Relaxed surfaces of AuTe5Y6 (P-3m1)

Miller indices refer to the conventional cell with roughly a = 4.3 Å, c = 21.8 Å. A slab's termination, or an adsorbate's site, needn't be the most stable one. Unless it was free, the lattice is the bulk crystal's, which may come from another functional.

A (01-14) slab (3 Au, 15 Te and 18 Y atoms), relaxed in RPBE:
36
Lattice="4.318 0 0 0 26.7212 0 0 0 21.7343" pbc="T T F"
Te 2.159 2.732 7.447
Te 2.159 24.992 7.427
Te 2.159 7.18 7.484
Te 2.159 11.635 7.505
Te 2.159 16.123 7.621
Y 0 0.507 7.898
Y 0 4.963 7.987
Y 0 9.417 7.993
Y 0 13.883 7.996
Y 0 18.491 7.996
Au 2.159 20.522 8.029
Y 0 22.631 8.022
Te 0 0.25 10.798
Y 2.159 2.51 10.77
Y 2.159 6.949 10.846
Y 2.159 24.566 10.759
Te 0 4.723 10.869
Te 0 9.174 10.867
Y 2.159 11.399 10.888
Te 0 13.625 10.866
Te 0 18.098 10.937
Au 0 22.535 10.867
Y 2.159 15.838 10.964
Y 2.159 20.503 10.975
Y 0 4.465 13.738
Y 0 8.931 13.741
Y 0 13.385 13.747
Y 0 22.438 13.713
Au 2.159 24.547 13.706
Y 0 26.579 13.738
Y 0 17.841 13.836
Te 2.159 2.225 14.113
Te 2.159 6.713 14.23
Te 2.159 11.168 14.25
Te 2.159 15.616 14.287
Te 2.159 20.078 14.307

A (01-14) slab with H added as an adsorbate (6 Au, 1 H, 30 Te and 36 Y atoms), relaxed in RPBE with the first 46 atoms held:
73
Lattice="8.636 0 0 0 26.7212 0 0 0 21.7343" pbc="T T F"
Te 2.159 2.732 6.197
Te 6.477 2.732 6.197
Te 2.159 7.18 6.234
Te 6.477 7.18 6.234
Te 2.159 24.992 6.177
Te 6.477 24.992 6.177
Te 2.159 11.635 6.255
Te 6.477 11.635 6.255
Te 2.159 16.123 6.371
Te 6.477 16.123 6.371
Y 0 0.507 6.648
Y 4.318 0.507 6.648
Y 0 4.963 6.737
Y 4.318 4.963 6.737
Y 0 9.417 6.743
Y 4.318 9.417 6.743
Y 0 13.883 6.746
Y 4.318 13.883 6.746
Y 0 18.491 6.746
Y 4.318 18.491 6.746
Au 2.159 20.522 6.779
Au 6.477 20.522 6.779
Y 0 22.631 6.772
Y 4.318 22.631 6.772
Te 0 0.25 9.548
Te 4.318 0.25 9.548
Y 2.159 2.51 9.52
Y 6.477 2.51 9.52
Te 0 4.723 9.619
Te 4.318 4.723 9.619
Y 2.159 6.949 9.596
Y 6.477 6.949 9.596
Te 0 9.174 9.617
Te 4.318 9.174 9.617
Y 2.159 11.399 9.638
Y 6.477 11.399 9.638
Te 0 13.625 9.616
Te 4.318 13.625 9.616
Au 0 22.535 9.617
Au 4.318 22.535 9.617
Y 2.159 15.838 9.714
Y 6.477 15.838 9.714
Te 0 18.098 9.687
Te 4.318 18.098 9.687
Y 2.159 20.503 9.725
Y 6.477 20.503 9.725
Y 2.154 24.579 9.451
Y 6.482 24.579 9.451
Au 2.429 24.552 12.351
Au 6.207 24.552 12.351
Y 4.318 0.072 12.494
Y 4.318 4.435 12.49
Y 0 4.511 12.493
Y 0 8.935 12.496
Y 4.318 8.954 12.496
Y 0 13.409 12.501
Y 4.318 13.387 12.499
Y 4.318 22.244 12.462
Y 0 22.666 12.504
Y 0 26.323 12.529
Y 0 17.819 12.586
Y 4.318 17.885 12.594
Te 2.097 2.233 12.863
Te 6.539 2.233 12.863
Te 2.175 6.721 12.976
Te 6.461 6.721 12.976
Te 2.152 11.176 12.997
Te 6.484 11.176 12.997
Te 2.174 15.625 13.037
Te 6.462 15.625 13.037
Te 2.108 20.088 13.065
Te 6.528 20.088 13.065
H 0 24.518 13.691

A (01-14) slab with H added as an adsorbate (6 Au, 1 H, 30 Te and 36 Y atoms), relaxed in RPBE with the first 46 atoms held:
73
Lattice="8.636 0 0 0 26.7212 0 0 0 21.7343" pbc="T T F"
Te 2.159 2.732 6.197
Te 6.477 2.732 6.197
Te 2.159 7.18 6.234
Te 6.477 7.18 6.234
Te 2.159 24.992 6.177
Te 6.477 24.992 6.177
Te 2.159 11.635 6.255
Te 6.477 11.635 6.255
Te 2.159 16.123 6.371
Te 6.477 16.123 6.371
Y 0 0.507 6.648
Y 4.318 0.507 6.648
Y 0 4.963 6.737
Y 4.318 4.963 6.737
Y 0 9.417 6.743
Y 4.318 9.417 6.743
Y 0 13.883 6.746
Y 4.318 13.883 6.746
Y 0 18.491 6.746
Y 4.318 18.491 6.746
Au 2.159 20.522 6.779
Au 6.477 20.522 6.779
Y 0 22.631 6.772
Y 4.318 22.631 6.772
Te 0 0.25 9.548
Te 4.318 0.25 9.548
Y 2.159 2.51 9.52
Y 6.477 2.51 9.52
Te 0 4.723 9.619
Te 4.318 4.723 9.619
Y 2.159 6.949 9.596
Y 6.477 6.949 9.596
Te 0 9.174 9.617
Te 4.318 9.174 9.617
Y 2.159 11.399 9.638
Y 6.477 11.399 9.638
Te 0 13.625 9.616
Te 4.318 13.625 9.616
Au 0 22.535 9.617
Au 4.318 22.535 9.617
Y 2.159 15.838 9.714
Y 6.477 15.838 9.714
Te 0 18.098 9.687
Te 4.318 18.098 9.687
Y 2.159 20.503 9.725
Y 6.477 20.503 9.725
Y 2.159 24.574 9.559
Y 6.477 24.556 9.585
Y 4.333 4.477 12.49
Y 8.621 4.477 12.49
Y 0 8.94 12.495
Y 4.318 8.94 12.495
Y 0.01 13.371 12.499
Y 4.308 13.371 12.499
Y 0.063 22.403 12.488
Y 4.255 22.403 12.488
Au 2.159 24.637 12.541
Au 6.477 24.558 12.517
Y 0.012 26.646 12.482
Y 4.306 26.646 12.482
Y 4.348 17.798 12.578
Y 8.606 17.798 12.578
Te 6.477 2.246 12.89
Te 2.159 2.258 12.869
Te 2.159 6.715 12.977
Te 6.477 6.726 12.978
Te 2.159 11.157 13.004
Te 6.477 11.165 13.001
Te 2.159 15.603 13.029
Te 6.477 15.573 13.046
Te 2.159 19.968 13.021
Te 6.477 20.086 13.047
H 2.159 23.03 13.445

A (01-14) slab with H added as an adsorbate (6 Au, 1 H, 30 Te and 36 Y atoms), relaxed in RPBE with the first 46 atoms held:
73
Lattice="8.636 0 0 0 26.7212 0 0 0 21.7343" pbc="T T F"
Te 2.159 2.732 6.197
Te 6.477 2.732 6.197
Te 2.159 7.18 6.234
Te 6.477 7.18 6.234
Te 2.159 24.992 6.177
Te 6.477 24.992 6.177
Te 2.159 11.635 6.255
Te 6.477 11.635 6.255
Te 2.159 16.123 6.371
Te 6.477 16.123 6.371
Y 0 0.507 6.648
Y 4.318 0.507 6.648
Y 0 4.963 6.737
Y 4.318 4.963 6.737
Y 0 9.417 6.743
Y 4.318 9.417 6.743
Y 0 13.883 6.746
Y 4.318 13.883 6.746
Y 0 18.491 6.746
Y 4.318 18.491 6.746
Au 2.159 20.522 6.779
Au 6.477 20.522 6.779
Y 0 22.631 6.772
Y 4.318 22.631 6.772
Te 0 0.25 9.548
Te 4.318 0.25 9.548
Y 2.159 2.51 9.52
Y 6.477 2.51 9.52
Te 0 4.723 9.619
Te 4.318 4.723 9.619
Y 2.159 6.949 9.596
Y 6.477 6.949 9.596
Te 0 9.174 9.617
Te 4.318 9.174 9.617
Y 2.159 11.399 9.638
Y 6.477 11.399 9.638
Te 0 13.625 9.616
Te 4.318 13.625 9.616
Au 0 22.535 9.617
Au 4.318 22.535 9.617
Y 2.159 15.838 9.714
Y 6.477 15.838 9.714
Te 0 18.098 9.687
Te 4.318 18.098 9.687
Y 2.159 20.503 9.725
Y 6.477 20.503 9.725
Y 2.181 24.579 9.517
Y 6.455 24.579 9.517
H 0 21.032 10.72
Y 4.318 4.443 12.489
Y 0 4.452 12.49
Y 0 8.925 12.495
Y 4.318 8.928 12.495
Y 0 13.373 12.499
Y 4.318 13.374 12.499
Y 0 22.41 12.543
Y 4.318 22.426 12.475
Au 2.147 24.512 12.456
Au 6.489 24.512 12.456
Y 0 26.548 12.488
Y 4.318 26.534 12.488
Y 0 17.828 12.592
Y 4.318 17.816 12.585
Te 2.158 2.203 12.86
Te 6.478 2.203 12.86
Te 2.161 6.699 12.972
Te 6.475 6.699 12.972
Te 2.159 11.156 13.002
Te 6.477 11.156 13.002
Te 2.157 15.603 13.034
Te 6.479 15.603 13.034
Te 2.173 20.06 13.081
Te 6.463 20.06 13.081
